Relaxed crystal structures

KTiO2 (R-3m), relaxed in r2SCAN:
{"group": "R-3m", "cell": {"a": 3.103, "c": 18.088}, "sites": [["K", "3a", 0, 0, 0], ["Ti", "3b", 0, 0, 0.5], ["O", "6c", 0, 0, 0.2252]]}

KTi2O4 (Pmmn), relaxed in r2SCAN:
{"group": "Pmmn", "origin": 2, "cell": {"a": 5.95, "b": 12.732, "c": 5.167}, "sites": [["K", "2a", 0.25, 0.25, 0.5613], ["K", "2b", 0.25, 0.75, 0.8492], ["Ti", "4c", 0, 0, 0], ["Ti", "4e", 0.25, -0.008, 0.4818], ["O", "8g", 0.0025, 0.0822, 0.3415], ["O", "4e", 0.25, 0.0751, 0.8372], ["O", "4e", 0.25, 0.9127, 0.1664]]}

CsTi3O6 (Cm), relaxed in r2SCAN:
{"group": "Cm", "cell": {"a": 5.17, "b": 8.905, "c": 7.388, "beta": 104.04}, "sites": [["Cs", "2a", 0.167, 0, 0.5], ["Ti", "2a", -0.0203, 0, 0.9862], ["Ti", "4b", -0.0132, 0.3292, 0.0048], ["O", "2a", 0.3651, 0, 0.1355], ["O", "4b", 0.3666, 0.3314, 0.1416], ["O", "2a", 0.6065, 0, 0.8611], ["O", "4b", 0.6129, 0.3303, 0.8568]]}

Cs2Ti5O10 (Cmcm), relaxed in r2SCAN:
{"group": "Cmcm", "cell": {"a": 14.912, "b": 5.167, "c": 14.265}, "sites": [["Cs", "8g", 0.1268, 0.1422, 0.25], ["Ti", "4a", 0, 0, 0], ["Ti", "8e", 0.2023, 0, 0], ["Ti", "8e", 0.4048, 0, 0], ["O", "8f", 0, 0.3288, 0.0763], ["O", "16h", 0.2015, 0.3296, 0.0704], ["O", "16h", 0.3998, 0.3325, 0.0695]]}

K2Ti5O10 (Cmcm), relaxed in SCAN:
{"group": "Cmcm", "cell": {"a": 14.824, "b": 5.144, "c": 12.788}, "sites": [["K", "8g", 0.1184, 0.1551, 0.25], ["Ti", "4a", 0, 0, 0], ["Ti", "8e", 0.2024, 0, 0], ["Ti", "8e", 0.4055, 0, 0], ["O", "8f", 0, 0.3271, 0.0867], ["O", "16h", 0.201, 0.3288, 0.0784], ["O", "16h", 0.3993, 0.3341, 0.0778]]}

Na2Ti5O10 (Cmcm), relaxed in r2SCAN:
{"group": "Cmcm", "cell": {"a": 14.777, "b": 5.139, "c": 11.352}, "sites": [["Na", "8g", 0.1139, 0.1605, 0.25], ["Ti", "4a", 0, 0, 0], ["Ti", "8e", 0.2025, 0, 0], ["Ti", "8e", 0.4053, 0, 0], ["O", "8f", 0, 0.324, 0.0983], ["O", "16h", 0.1999, 0.3275, 0.0887], ["O", "16h", 0.3992, 0.3367, 0.0886]]}

K4Ti7O14 (P21), relaxed in r2SCAN:
{"group": "P2_1", "cell": {"a": 7.868, "b": 12.739, "c": 7.899, "beta": 119.85}, "sites": [["K", "2a", 0.006, 0, 0.001], ["K", "2a", 0.0394, 0.4986, 0.458], ["K", "2a", 0.4121, 0.4994, 0.9644], ["K", "2a", 0.4524, 0.0001, 0.4228], ["Ti", "2a", 0.0015, 0.2499, 0.9856], ["Ti", "2a", 0.147, 0.7444, 0.7224], ["Ti", "2a", 0.158, 0.2479, 0.7106], ["Ti", "2a", 0.274, 0.747, 0.4217], ["Ti", "2a", 0.2761, 0.2552, 0.4184], ["Ti", "2a", 0.4355, 0.756, 0.1522], ["Ti", "2a", 0.4401, 0.246, 0.1517], ["O", "2a", 0.0433, 0.6617, 0.2399], ["O", "2a", 0.05, 0.3334, 0.2358], ["O", "2a", 0.0976, 0.8242, 0.4847], ["O", "2a", 0.1016, 0.1668, 0.4709], ["O", "2a", 0.1868, 0.6695, 0.9566], ["O", "2a", 0.1916, 0.3304, 0.9499], ["O", "2a", 0.2326, 0.8354, 0.1957], ["O", "2a", 0.2401, 0.1679, 0.1892], ["O", "2a", 0.3321, 0.6578, 0.6675], ["O", "2a", 0.3361, 0.344, 0.6583], ["O", "2a", 0.3793, 0.8295, 0.9109], ["O", "2a", 0.3843, 0.169, 0.9056], ["O", "2a", 0.4743, 0.675, 0.3805], ["O", "2a", 0.4816, 0.3285, 0.373]]}
